Relaxed point defects in HfSe2I2 (C2/m)

Each is one defect in a periodic cell, named by the atoms that it adds and removes. Nearby atoms may have rearranged, and its site needn't be the most stable one. Unless it was free, the lattice is the bulk crystal's, which may come from another functional.

One interstitial Se atom (Hf10I20Se21, charge -2), loosely relaxed in r2SCAN+rVV10:
51
Lattice="-9.9902 0 6.8477 -8.1421 6.3412 -7.1162 -8.1421 -6.3412 -7.1162" pbc="T T T"
Se -16.591 -0.031 -11.819
Se -13.939 -0.029 -10.676
Se -11.486 -0.029 -9.648
Se -19.061 -0.027 -9.454
Se -21.02 -0.023 -8.055
Se -13.983 -0.025 -7.93
Hf -11.867 -1.692 -7.432
Hf -11.866 1.631 -7.429
Hf -19.036 -1.708 -7.287
Hf -19.029 1.649 -7.286
Hf -8.046 -4.729 -6.85
Hf -8.039 4.675 -6.85
Se -24.025 -0.032 -6.584
Se -9.906 -0.032 -6.587
Se -17.056 -0.035 -6.498
I -17.782 -3.754 -5.567
I -14.17 -2.684 -5.578
I -14.171 2.625 -5.571
I -17.774 3.693 -5.567
I -10.591 -3.627 -5.474
I -10.574 3.572 -5.506
I -6.873 -2.573 -5.346
I -6.876 2.511 -5.343
Se -11.818 -0.029 -5.247
Se -19.005 -0.032 -5.11
Se -14.531 -0.032 -2.362
Se -7.373 -0.033 -2.279
I -19.315 -2.779 -1.976
I -15.726 -3.721 -1.858
I -12.124 -2.64 -1.884
I -12.124 2.579 -1.882
I -19.328 2.726 -1.949
I -15.729 3.657 -1.872
I -8.52 -3.732 -1.834
I -4.908 -2.576 -1.849
I -4.901 2.511 -1.845
I -8.525 3.672 -1.832
Se -16.429 -0.029 -0.991
Se -9.256 -0.03 -0.895
Se -1.865 -0.032 -0.663
Hf -14.473 -1.734 -0.209
Hf -14.473 1.678 -0.208
Hf -7.293 -1.742 -0.13
Hf -7.293 1.68 -0.13
Se -12.508 -0.03 0.562
Se -5.336 -0.031 0.645
I -13.237 -3.719 1.487
I -13.238 3.654 1.5
Se -14.394 -0.026 1.942
Se -7.23 -0.028 2.021
Se -9.892 -0.031 4.926

One interstitial Se atom (Hf10I20Se21, charge -4), relaxed in r2SCAN+rVV10:
51
Lattice="-9.9902 0 6.8477 -8.1421 6.3412 -7.1162 -8.1421 -6.3412 -7.1162" pbc="T T T"
Se -16.539 -0.031 -11.806
Se -14.025 -0.032 -10.7
Se -11.514 -0.029 -9.612
Se -19.074 -0.028 -9.452
Se -21.026 -0.025 -8.047
Se -14.05 -0.026 -7.983
Hf -11.929 -1.693 -7.44
Hf -11.923 1.632 -7.44
Hf -19.026 -1.697 -7.285
Hf -19.02 1.633 -7.279
Hf -7.98 -4.704 -6.862
Hf -7.98 4.655 -6.858
Se -23.992 -0.032 -6.586
Se -17.021 -0.036 -6.516
Se -9.975 -0.032 -6.528
I -14.212 -2.749 -5.672
I -14.213 2.691 -5.666
I -17.791 -3.684 -5.577
I -21.352 2.563 -5.56
I -17.788 3.622 -5.576
I -10.595 -3.642 -5.515
I -10.599 3.589 -5.518
I -6.897 -2.58 -5.31
Se -11.935 -0.03 -5.256
I -6.897 2.514 -5.314
Se -18.972 -0.034 -5.11
Se -7.256 -0.028 -2.36
Se -14.357 -0.031 -2.249
I -8.55 -3.776 -1.888
I -19.305 -2.762 -1.939
I -12.11 -2.717 -1.867
I -4.874 -2.578 -1.866
I -4.875 2.53 -1.873
I -19.306 2.696 -1.936
I -12.11 2.652 -1.879
I -8.548 3.717 -1.888
I -15.679 -3.661 -1.787
I -15.677 3.597 -1.792
Se -16.29 -0.03 -0.942
Se -9.65 -0.03 -0.895
Se -1.792 -0.028 -0.654
Hf -7.482 -1.655 -0.294
Hf -7.479 1.594 -0.298
Hf -14.285 -1.659 -0.039
Hf -14.281 1.6 -0.044
Se -12.117 -0.031 0.568
Se -5.467 -0.029 0.6
I -13.213 3.718 1.557
Se -7.393 -0.03 1.918
Se -14.499 -0.03 2.02
Se -9.825 -0.03 4.918

One interstitial Se atom (Hf10I20Se21, charge +1, atomic moments summing to 0.7 μB), loosely relaxed in r2SCAN+rVV10:
51
Lattice="-9.9902 0 6.8477 -8.1421 6.3412 -7.1162 -8.1421 -6.3412 -7.1162" pbc="T T T"
Se -16.281 0.101 -12.185
Se -13.769 -1.466 -10.748
Se -12.174 -0.257 -9.616
Se -18.999 0.001 -9.441
I -13.006 3.764 -8.769
Se -20.939 -0.043 -8.133
Se -13.521 0.251 -7.732
Hf -18.979 -1.754 -7.331
Hf -19.029 1.689 -7.284
Hf -11.802 -1.705 -7.135
Hf -11.696 1.993 -6.852
Se -24.335 0.018 -6.686
Se -9.882 0.08 -6.575
Se -17.08 -0.011 -6.463
I -17.739 -3.724 -5.527
I -10.516 -3.683 -5.467
I -14.139 -2.566 -5.507
I -6.97 2.557 -5.493
I -17.805 3.691 -5.537
I -6.92 -2.592 -5.444
I -14.165 2.629 -5.368
I -10.477 3.916 -5.274
Se -19.023 -0.038 -5.163
Se -11.535 0.019 -4.919
Se -14.519 -0.047 -2.428
Se -7.304 -0.027 -2.187
I -15.773 -3.725 -1.989
I -19.437 -2.572 -2.036
I -19.502 2.609 -1.977
I -12.097 2.563 -1.974
I -15.781 3.723 -1.957
I -12.115 -2.65 -1.905
I -8.462 -3.744 -1.783
I -8.478 3.679 -1.801
I -4.849 2.473 -1.659
Se -16.44 -0.032 -1.092
Se -9.229 -0.026 -0.857
Se -1.977 0.036 -0.849
Hf -18.153 -4.568 -0.353
Hf -14.507 -1.748 -0.261
Hf -14.47 1.668 -0.313
Hf -18.151 4.686 -0.319
Hf -7.294 -1.723 -0.041
Hf -7.288 1.686 -0.039
Se -12.55 -0.07 0.52
Se -5.35 -0.014 0.803
I -13.097 3.56 1.377
I -13.309 -3.776 1.469
Se -14.465 -0.003 1.865
Se -7.288 -0.019 2.11
Se -10.058 0.008 4.648

One interstitial Se atom (Hf10I20Se21, charge -1, atomic moments summing to 0.6 μB), loosely relaxed in r2SCAN+rVV10:
51
Lattice="-9.9902 0 6.8477 -8.1421 6.3412 -7.1162 -8.1421 -6.3412 -7.1162" pbc="T T T"
Se -16.506 -0.031 -12.016
Se -13.708 -0.031 -10.201
Se -19.056 -0.029 -9.458
Se -11.399 -0.032 -9.485
I -13.041 3.7 -8.937
Se -21.007 -0.022 -8.084
Se -13.955 -0.025 -7.786
Hf -19.041 -1.721 -7.3
Hf -11.81 -1.74 -7.296
Hf -19.036 1.663 -7.298
Hf -11.803 1.681 -7.294
Hf -8.095 -4.715 -7.013
Hf -8.103 4.652 -7.015
Se -24.214 -0.037 -6.637
Se -17.079 -0.033 -6.487
Se -9.868 -0.035 -6.46
I -17.793 -3.762 -5.595
I -17.789 3.701 -5.589
I -10.561 -3.691 -5.51
I -14.165 -2.688 -5.523
I -14.164 2.635 -5.52
I -10.563 3.631 -5.493
I -6.903 -2.605 -5.398
I -6.896 2.544 -5.396
Se -11.805 -0.027 -5.154
Se -19.005 -0.028 -5.134
Se -14.533 -0.034 -2.381
Se -7.316 -0.032 -2.277
I -19.341 -2.737 -1.975
I -19.338 2.668 -1.981
I -15.735 -3.744 -1.915
I -12.118 -2.631 -1.88
I -12.117 2.571 -1.885
I -15.733 3.685 -1.916
I -8.499 -3.756 -1.833
I -4.896 2.579 -1.823
I -8.502 3.697 -1.834
Se -16.449 -0.028 -1.038
Se -9.222 -0.026 -0.922
Se -1.932 -0.025 -0.803
Hf -14.509 -1.743 -0.233
Hf -14.505 1.683 -0.233
Hf -7.279 -1.743 -0.127
Hf -7.275 1.684 -0.127
Se -12.555 -0.033 0.566
Se -5.326 -0.032 0.663
I -13.263 -3.741 1.479
I -13.267 3.686 1.483
Se -14.464 -0.028 1.915
Se -7.232 -0.027 2.02
Se -9.977 -0.031 4.758

One interstitial I atom (Hf10I21Se20, charge +1), loosely relaxed in r2SCAN+rVV10:
51
Lattice="-9.9902 0 6.8477 -8.1421 6.3412 -7.1162 -8.1421 -6.3412 -7.1162" pbc="T T T"
Se -16.217 -0.052 -12.236
Se -18.953 -0.054 -9.464
Se -11.785 -0.052 -9.417
I -13.033 3.737 -8.889
Se -20.898 -0.052 -8.159
Se -13.749 -0.054 -8.15
Hf -18.976 -1.765 -7.311
Hf -11.796 -1.812 -7.329
Hf -18.978 1.661 -7.312
Hf -11.795 1.707 -7.327
Se -24.307 -0.054 -6.759
Se -9.819 -0.054 -6.653
Se -17.031 -0.053 -6.499
I -21.331 2.531 -5.666
I -10.473 -3.731 -5.551
I -10.473 3.629 -5.556
I -17.745 -3.709 -5.464
I -6.734 -2.905 -5.463
I -14.082 -2.571 -5.46
I -14.079 2.462 -5.462
I -6.738 2.808 -5.457
I -17.738 3.601 -5.466
Se -11.745 -0.056 -5.29
Se -18.955 -0.048 -5.174
I -8.507 -0.044 -4.186
Se -14.54 -0.054 -2.339
I -19.391 -2.687 -2.123
I -19.387 2.578 -2.116
I -15.696 -3.75 -2.04
I -15.692 3.644 -2.038
I -12.053 -2.596 -1.871
Se -7.228 -0.054 -1.939
I -12.048 2.489 -1.863
I -8.459 -3.705 -1.789
I -4.89 2.492 -1.761
I -8.456 3.599 -1.785
Se -16.449 -0.046 -0.985
Se -1.918 -0.05 -0.926
Se -9.104 -0.051 -0.558
Hf -18.095 -4.682 -0.418
Hf -18.095 4.58 -0.42
Hf -14.481 -1.785 -0.228
Hf -14.48 1.684 -0.224
Hf -7.237 -1.882 0.119
Hf -7.237 1.772 0.123
Se -12.578 -0.055 0.649
Se -5.321 -0.061 0.726
I -13.185 3.706 1.45
Se -14.544 -0.046 1.922
Se -7.085 -0.049 2.246
Se -10.006 -0.054 4.553

One interstitial I atom (Hf10I21Se20, charge +3), loosely relaxed in r2SCAN+rVV10:
51
Lattice="-9.9902 0 6.8477 -8.1421 6.3412 -7.1162 -8.1421 -6.3412 -7.1162" pbc="T T T"
Se -16.422 -0.205 -12.213
Se -18.938 0.006 -9.418
Se -11.911 -0.048 -9.333
I -16.567 2.482 -8.803
I -13.016 3.646 -8.749
Se -20.923 0.061 -8.197
Se -13.788 -0.043 -7.934
Hf -19.004 -1.7 -7.264
Hf -18.979 1.684 -7.251
Hf -8.386 -4.807 -7.221
Hf -11.865 -1.756 -7.209
Hf -11.79 1.616 -7.15
Se -24.46 0.003 -6.624
Se -17.068 -0.05 -6.375
Se -9.856 -0.136 -6.438
I -21.499 -2.338 -5.78
I -10.9 -4.084 -5.631
I -17.881 -3.742 -5.525
I -14.235 -2.604 -5.476
I -6.824 2.535 -5.506
I -10.512 3.614 -5.508
I -17.793 3.664 -5.472
I -14.115 2.567 -5.41
I -7.891 -2.876 -5.125
Se -19.042 0.002 -5.127
Se -11.725 -0.134 -5.026
I -5.602 -1.069 -4.79
Se -14.398 0.008 -2.603
I -19.513 -2.725 -2.054
Se -7.361 -0.064 -2.061
I -11.925 -2.58 -2.009
I -19.381 2.435 -2.026
I -12.062 2.71 -1.966
I -15.716 3.739 -2.02
I -15.854 -3.736 -1.878
I -4.987 2.56 -1.778
I -8.511 3.725 -1.806
Se -16.204 0.019 -1.121
Se -2.033 -0.237 -1.003
Se -9.248 -0.073 -0.732
Hf -14.292 -1.769 -0.601
Hf -14.349 1.8 -0.358
Hf -18.144 4.461 -0.366
Hf -7.267 -1.875 0.005
Hf -7.345 1.784 -0.042
Se -12.464 -0.022 0.408
Se -5.365 0.057 0.717
I -13.275 -3.722 1.345
Se -7.249 -0.023 2.053
Se -13.683 0.869 2.19
Se -10.04 -0.121 4.614

One interstitial I atom (Hf10I21Se20, charge -1), loosely relaxed in r2SCAN+rVV10:
51
Lattice="-9.9902 0 6.8477 -8.1421 6.3412 -7.1162 -8.1421 -6.3412 -7.1162" pbc="T T T"
Se -16.378 -0.031 -12.455
I -14.032 -0.069 -10.704
Se -19 -0.029 -9.425
Se -11.674 -0.034 -8.965
I -13.004 -3.676 -8.759
I -13.002 3.629 -8.781
Se -20.961 -0.023 -8.133
Se -13.631 -0.028 -7.546
Hf -19.026 -1.732 -7.282
Hf -19.016 1.674 -7.282
Se -24.409 -0.034 -7.02
Hf -11.685 -1.705 -6.935
Hf -11.689 1.65 -6.943
Se -17.082 -0.034 -6.43
Se -9.705 -0.028 -6.078
I -17.802 -3.752 -5.589
I -17.8 3.699 -5.589
I -6.91 -2.724 -5.509
I -6.916 2.664 -5.535
I -10.504 3.814 -5.459
I -10.498 -3.876 -5.442
I -14.123 -2.691 -5.397
I -14.136 2.62 -5.384
Se -19.044 -0.028 -5.138
Se -11.6 -0.018 -4.727
Se -14.503 -0.031 -2.407
Se -7.191 -0.032 -2.208
I -15.763 -3.721 -2.062
I -15.767 3.653 -2.061
I -19.398 -2.53 -2.012
I -19.394 2.469 -2.003
I -12.106 -2.647 -1.856
I -12.102 2.589 -1.865
I -8.474 -3.76 -1.787
I -8.484 3.7 -1.776
Se -16.454 -0.02 -1.115
Se -2.063 -0.025 -1.109
Se -9.143 -0.029 -0.915
Hf -18.207 -4.691 -0.514
Hf -18.213 4.638 -0.52
Hf -14.543 -1.751 -0.267
Hf -14.536 1.695 -0.266
Hf -7.22 -1.754 -0.066
Hf -7.223 1.694 -0.064
Se -12.616 -0.032 0.586
Se -5.302 -0.031 0.774
I -13.285 -3.762 1.441
I -13.282 3.703 1.449
Se -14.57 -0.029 1.876
Se -7.249 -0.028 2.073
Se -10.156 -0.03 4.388

One interstitial I atom (Hf10I21Se20, charge -3), loosely relaxed in r2SCAN+rVV10:
51
Lattice="-9.9902 0 6.8477 -8.1421 6.3412 -7.1162 -8.1421 -6.3412 -7.1162" pbc="T T T"
Se -16.492 -0.029 -12.05
I -14.026 -0.035 -10.7
Se -18.921 -0.026 -9.433
Se -11.559 -0.031 -9.359
I -13.026 -3.761 -8.845
I -13.034 3.703 -8.843
Se -20.976 -0.022 -8.209
Hf -19.029 -1.703 -7.284
Se -24.163 -0.037 -7.274
Se -13.875 -0.024 -7.28
Hf -19.018 1.649 -7.286
Hf -11.861 -1.655 -7.156
Hf -11.858 1.592 -7.154
Se -17.069 -0.033 -6.361
Se -9.836 -0.036 -6.442
I -17.813 -3.748 -5.575
I -17.819 3.703 -5.558
I -10.522 -3.703 -5.481
I -6.877 -2.637 -5.467
I -6.877 2.586 -5.458
I -10.521 3.643 -5.491
I -14.138 -2.793 -5.404
I -14.148 2.739 -5.403
Se -19.121 -0.029 -5.136
Se -11.519 -0.027 -4.839
Se -14.505 -0.035 -2.418
Se -7.28 -0.028 -2.217
I -15.766 -3.606 -2.043
I -19.374 -2.702 -1.968
I -19.368 2.629 -1.953
I -15.772 3.537 -2.047
I -12.089 -2.649 -1.893
I -12.076 2.583 -1.893
I -8.459 -3.759 -1.777
I -8.476 3.7 -1.748
Se -16.437 -0.033 -1.094
Se -9.2 -0.024 -0.883
Se -1.932 -0.023 -0.739
Hf -18.038 -4.749 -0.291
Hf -14.502 -1.744 -0.274
Hf -14.504 1.689 -0.275
Hf -18.044 4.693 -0.292
Hf -7.255 -1.746 -0.065
Hf -7.251 1.684 -0.064
Se -12.559 -0.031 0.542
Se -5.323 -0.03 0.758
I -13.299 -3.773 1.419
I -13.293 3.698 1.439
Se -14.478 -0.029 1.878
Se -7.258 -0.027 2.079
Se -10.234 -0.035 4.51

One interstitial I atom (Hf10I21Se20, charge -2, atomic moments summing to 0.7 μB), loosely relaxed in r2SCAN+rVV10:
51
Lattice="-9.9902 0 6.8477 -8.1421 6.3412 -7.1162 -8.1421 -6.3412 -7.1162" pbc="T T T"
Se -16.559 -0.03 -11.977
I -14.022 -0.029 -10.707
Se -18.98 -0.028 -9.442
Se -11.495 -0.03 -9.439
I -13.028 3.728 -8.883
Se -20.985 -0.03 -8.148
Se -13.918 -0.024 -7.562
Hf -19.022 -1.707 -7.283
Hf -19.021 1.648 -7.283
Hf -11.85 -1.682 -7.247
Hf -11.843 1.617 -7.246
Hf -8.071 4.661 -7.051
Se -24.127 -0.038 -7
Se -9.853 -0.036 -6.464
Se -17.058 -0.032 -6.416
I -17.806 -3.76 -5.577
I -17.81 3.7 -5.572
I -10.542 -3.676 -5.479
I -14.147 -2.735 -5.459
I -14.145 2.68 -5.46
I -10.557 3.624 -5.476
I -6.892 -2.609 -5.406
I -6.88 2.555 -5.404
Se -19.063 -0.032 -5.123
Se -11.673 -0.03 -5.009
Se -14.506 -0.034 -2.395
Se -7.307 -0.033 -2.234
I -15.755 -3.669 -1.995
I -19.354 -2.722 -1.971
I -19.354 2.659 -1.972
I -15.743 3.612 -1.992
I -12.095 -2.641 -1.888
I -12.098 2.588 -1.882
I -8.496 -3.75 -1.788
I -4.885 2.555 -1.777
I -8.491 3.69 -1.783
Se -16.429 -0.032 -1.059
Se -9.217 -0.028 -0.885
Se -1.918 -0.023 -0.72
Hf -14.493 1.686 -0.25
Hf -18.052 -4.719 -0.202
Hf -14.493 -1.746 -0.249
Hf -7.267 -1.747 -0.087
Hf -7.263 1.682 -0.087
Se -12.54 -0.032 0.544
Se -5.325 -0.033 0.718
I -13.264 -3.75 1.455
I -13.266 3.688 1.451
Se -14.449 -0.028 1.896
Se -7.245 -0.03 2.058
Se -10.083 -0.031 4.679

Hf in place of one Se atom (Hf11I20Se19, charge +2), loosely relaxed in r2SCAN+rVV10:
50
Lattice="-9.9902 0 6.8477 -8.1421 6.3412 -7.1162 -8.1421 -6.3412 -7.1162" pbc="T T T"
Se -15.322 -0.007 -12.834
Se -18.92 0.018 -9.278
Se -11.902 0.025 -9.274
I -12.998 -3.696 -8.845
I -12.993 3.75 -8.828
Se -13.762 0.022 -7.858
Se -21.453 0.162 -7.482
Hf -18.972 -1.597 -7.332
Hf -19.053 1.708 -7.256
Hf -8.453 4.602 -7.298
Hf -11.803 -1.684 -7.11
Hf -11.82 1.732 -7.118
Hf -23.169 -1.271 -6.683
Se -9.839 0.039 -6.358
Se -17.058 0.055 -6.292
I -17.729 -3.676 -5.576
I -14.109 -2.618 -5.458
I -14.117 2.669 -5.453
I -6.822 2.705 -5.484
I -17.763 3.756 -5.545
I -10.45 -3.765 -5.428
I -6.95 -2.606 -5.446
I -10.475 3.853 -5.418
Se -19.084 0.016 -5.142
Se -11.718 0.038 -4.964
Se -14.495 -0.075 -2.399
Se -7.276 0.02 -2.247
I -19.403 -2.465 -2.054
I -19.367 2.525 -2.059
I -15.755 3.92 -1.987
I -15.788 -3.841 -1.898
I -12.171 -2.669 -1.861
I -8.474 -3.721 -1.762
I -12.183 2.652 -1.828
I -8.463 3.758 -1.803
Se -16.449 -0.045 -1.091
Se -9.199 0.034 -0.914
Se -2.066 0.125 -0.783
Hf -18.241 -4.446 -0.436
Hf -14.463 1.533 -0.275
Hf -14.522 -1.799 -0.213
Hf -7.269 -1.685 -0.094
Hf -7.251 1.736 -0.099
Se -12.564 -0.057 0.612
Se -5.318 0.015 0.724
I -13.23 -3.522 1.664
I -13.155 3.48 1.738
Se -14.53 -0.027 1.907
Se -7.241 0.037 2.05
Se -10.189 0.052 4.637

Hf in place of one Se atom (Hf11I20Se19, charge +4), relaxed in r2SCAN+rVV10:
50
Lattice="-9.9902 0 6.8477 -8.1421 6.3412 -7.1162 -8.1421 -6.3412 -7.1162" pbc="T T T"
Se -15.368 -0.017 -12.69
Se -18.792 -0.136 -9.569
Se -11.88 -0.021 -9.198
I -12.976 -3.724 -8.799
I -12.939 3.732 -8.804
Se -20.651 0.201 -8.2
Se -13.779 -0.005 -7.836
Hf -18.624 1.731 -7.392
Hf -18.799 -1.687 -7.333
Hf -8.451 -4.503 -7.196
Hf -8.451 4.483 -7.208
Hf -11.841 -1.712 -7.057
Hf -11.834 1.69 -7.071
Hf -23.148 -0.041 -7.037
Se -16.826 -0.048 -6.495
Se -9.877 -0.011 -6.305
I -17.865 -3.723 -5.563
I -21.732 -2.179 -5.603
I -17.848 3.733 -5.556
I -7.059 -2.509 -5.534
I -21.892 2.081 -5.542
I -7.034 2.508 -5.526
I -14.17 -2.667 -5.408
I -14.175 2.647 -5.431
I -10.514 3.732 -5.353
I -10.528 -3.763 -5.333
Se -18.813 0.063 -5.246
Se -11.759 -0.001 -4.916
Se -14.385 -0.005 -2.286
Se -7.205 0.002 -2.217
I -19.387 -2.549 -2.08
I -19.36 2.505 -2.079
I -8.343 -3.7 -1.92
I -8.43 3.675 -1.859
I -15.735 -4.2 -1.761
I -15.708 4.185 -1.79
I -12.146 -2.61 -1.678
I -12.2 2.675 -1.721
Se -16.428 -0.023 -1.12
Se -9.158 -0.012 -0.928
Se -2.171 -0.007 -0.582
Hf -14.551 1.673 -0.154
Hf -14.556 -1.685 -0.144
Hf -7.21 -1.698 -0.083
Hf -7.227 1.701 -0.073
Se -12.646 0.012 0.774
Se -5.309 0.002 0.791
Se -14.672 -0.023 1.979
Se -7.273 -0.003 2.062
Se -10.365 -0.007 4.76

Hf in place of one Se atom (Hf11I20Se19, charge -2), loosely relaxed in r2SCAN+rVV10:
50
Lattice="-9.9902 0 6.8477 -8.1421 6.3412 -7.1162 -8.1421 -6.3412 -7.1162" pbc="T T T"
Se -18.634 0.003 -9.329
Se -12.006 0 -9.24
Hf -23.634 -0.009 -8.884
I -13.032 -3.79 -8.688
I -13.028 3.799 -8.671
Se -21.374 -0.007 -7.97
Se -13.823 0.004 -7.757
Hf -19.08 1.633 -7.353
Hf -19.087 -1.641 -7.349
Hf -11.819 -1.672 -7.078
Hf -11.816 1.679 -7.079
Se -24.825 0.002 -6.468
Se -9.831 -0.002 -6.377
Se -17.131 -0.004 -6.211
I -6.978 -2.617 -5.566
I -6.975 2.614 -5.568
I -17.831 -3.628 -5.505
I -17.838 3.634 -5.493
I -10.487 -3.667 -5.37
I -10.467 3.649 -5.357
I -14.139 -2.587 -5.337
I -14.137 2.593 -5.335
Se -19.239 -0.006 -5.22
Se -11.666 0.003 -4.919
Se -14.421 -0.006 -2.366
I -19.5 -2.526 -2.084
I -19.502 2.525 -2.081
I -15.825 -3.559 -2.027
Se -7.325 0.002 -2.003
I -15.827 3.54 -2.039
I -12.091 -2.581 -1.816
I -12.102 2.58 -1.82
I -8.415 -3.661 -1.687
I -8.424 3.669 -1.676
Se -16.464 -0.006 -1.226
Se -9.191 0.01 -0.581
Hf -18.393 -4.651 -0.507
Hf -18.387 4.653 -0.515
Se -2.187 -0.004 -0.302
Hf -14.479 -1.556 -0.163
Hf -14.483 1.56 -0.167
Hf -7.275 -1.729 0.128
Hf -7.267 1.736 0.128
Se -12.537 -0.002 0.854
Se -5.383 -0.003 1.02
I -13.331 -3.687 1.498
I -13.322 3.676 1.52
Se -14.576 0.002 2.016
Se -7.329 0.007 2.464
Se -9.878 0.004 4.46

Hf in place of one Se atom (Hf11I20Se19, charge -4), loosely relaxed in r2SCAN+rVV10:
50
Lattice="-9.9902 0 6.8477 -8.1421 6.3412 -7.1162 -8.1421 -6.3412 -7.1162" pbc="T T T"
Se -14.949 0.087 -12.659
Se -18.454 -0.019 -9.904
Se -11.741 0.019 -9.375
I -12.916 -3.843 -8.842
I -13.008 3.796 -8.82
Se -13.773 -0.045 -8.212
Se -20.967 0.029 -7.981
Hf -19.042 -1.565 -7.496
Hf -19.013 1.662 -7.521
Hf -11.777 -1.649 -7.231
Hf -11.917 1.633 -7.201
Se -17.026 0.035 -6.732
Se -9.899 0.111 -6.285
I -14.415 2.449 -5.656
I -17.762 -3.553 -5.643
I -14.166 -2.634 -5.605
I -17.862 3.615 -5.634
I -10.454 -3.496 -5.429
I -6.895 -2.497 -5.439
I -7.322 2.809 -5.368
Se -18.825 0.036 -5.254
Se -11.903 -0.056 -5.069
I -11.098 3.46 -5.112
Hf -8.908 5.13 -4.582
Se -14.314 0.005 -2.301
Se -7.203 0.017 -2.231
I -8.456 -3.627 -1.959
I -12.091 -2.651 -1.961
I -19.351 -2.552 -2.021
I -19.426 2.773 -1.908
I -8.403 3.707 -1.907
I -15.62 -3.644 -1.755
I -11.955 2.577 -1.805
I -15.427 3.729 -1.837
Se -16.221 0.13 -0.951
Se -9.528 -0.009 -0.925
Hf -17.786 4.891 -0.704
Hf -18.144 -4.619 -0.324
Hf -7.443 -1.651 -0.162
Hf -7.349 1.592 -0.144
Hf -14.292 -1.613 -0.048
Hf -14.058 1.553 -0.037
Se -1.826 -0.192 0.387
Se -12.011 -0.079 0.528
Se -5.442 -0.077 0.817
I -13.229 -3.727 1.543
I -13.276 3.752 1.579
Se -14.599 0.099 1.999
Se -7.453 -0.002 2.052
Se -9.719 0.254 4.595

Hf in place of one Se atom (Hf11I20Se19, charge +3, atomic moments summing to 0.7 μB), loosely relaxed in r2SCAN+rVV10:
50
Lattice="-9.9902 0 6.8477 -8.1421 6.3412 -7.1162 -8.1421 -6.3412 -7.1162" pbc="T T T"
Se -19.201 -0.077 -9.157
Se -11.903 0.013 -9.21
I -13.03 -3.657 -8.835
I -16.735 -2.521 -8.844
I -13.028 3.741 -8.845
Se -21.225 0.234 -7.949
Se -13.766 0.018 -7.805
Hf -11.793 -1.679 -7.055
Hf -11.828 1.743 -7.085
Hf -19.026 1.811 -7.122
Hf -18.959 -1.66 -7.013
Se -24.843 -0.084 -6.372
Se -17.073 0.092 -6.265
Se -9.847 0.052 -6.293
I -17.749 -3.741 -5.503
I -6.746 2.769 -5.539
I -10.426 -3.781 -5.397
I -6.912 -2.672 -5.423
I -14.126 -2.626 -5.425
I -14.133 2.71 -5.434
I -10.406 3.862 -5.42
I -21.259 -2.687 -5.19
Se -19.056 0.106 -5.008
Se -11.739 0.061 -4.915
Se -14.5 -0.068 -2.373
Se -7.282 0.056 -2.253
I -16.029 3.728 -2.301
I -15.77 -3.786 -1.964
I -19.379 -2.458 -1.979
I -19.479 2.521 -2.032
I -12.137 -2.664 -1.831
I -8.527 -3.774 -1.743
I -12.491 2.975 -1.694
Se -16.477 -0.099 -1.096
Se -9.199 0.057 -0.911
Se -2.024 0.14 -0.695
Hf -18.354 4.614 -0.528
Hf -18.172 -4.48 -0.434
Hf -14.522 -1.797 -0.209
Hf -14.551 1.498 -0.202
Hf -7.261 -1.674 -0.115
Hf -7.229 1.747 -0.088
Hf -14.721 4.675 -0.082
Se -12.575 -0.057 0.641
Se -5.305 0.019 0.694
I -13.292 -3.671 1.624
I -9.68 -2.492 1.564
Se -14.53 -0.073 1.953
Se -7.21 0.034 2.043
Se -10.271 0.086 4.579

Hf in place of one Se atom (Hf11I20Se19, charge +1, atomic moments summing to 0.7 μB), loosely relaxed in r2SCAN+rVV10:
50
Lattice="-9.9902 0 6.8477 -8.1421 6.3412 -7.1162 -8.1421 -6.3412 -7.1162" pbc="T T T"
Se -15.242 -0.032 -12.881
Se -18.885 0.027 -9.293
Se -11.902 0.013 -9.264
I -13.014 -3.703 -8.818
I -13.014 3.749 -8.843
Se -13.76 0.014 -7.846
Se -21.427 0.051 -7.521
Hf -19.037 -1.591 -7.32
Hf -19.098 1.691 -7.27
Hf -11.788 -1.69 -7.103
Hf -11.815 1.742 -7.123
Se -9.84 0.043 -6.355
Se -17.096 0.053 -6.288
I -17.738 -3.656 -5.579
I -17.785 3.751 -5.572
I -14.116 -2.62 -5.453
I -14.126 2.673 -5.458
I -6.863 2.693 -5.492
I -10.448 -3.785 -5.425
I -6.946 -2.586 -5.446
I -10.456 3.852 -5.448
Se -19.11 0.023 -5.124
Se -11.724 0.044 -4.965
Se -14.502 -0.016 -2.387
Se -7.285 0.029 -2.24
I -19.429 2.529 -2.06
I -15.863 3.822 -2.057
I -19.386 -2.464 -2.029
I -15.761 -3.816 -1.863
I -8.478 -3.714 -1.758
I -12.158 -2.63 -1.847
I -12.178 2.674 -1.823
I -8.462 3.758 -1.786
Se -16.453 -0.015 -1.09
Se -9.208 0.039 -0.906
Se -2.003 0.125 -0.8
Hf -18.36 4.599 -0.491
Hf -18.192 -4.458 -0.423
Hf -14.511 -1.693 -0.212
Hf -14.48 1.638 -0.238
Hf -7.28 -1.684 -0.093
Hf -7.264 1.74 -0.088
Hf -15 4.896 0.379
Se -12.562 -0.015 0.641
Se -5.328 0.017 0.729
I -13.265 -3.556 1.616
I -13.11 3.456 1.829
Se -14.525 -0.015 1.926
Se -7.252 0.034 2.057
Se -10.115 0.074 4.633
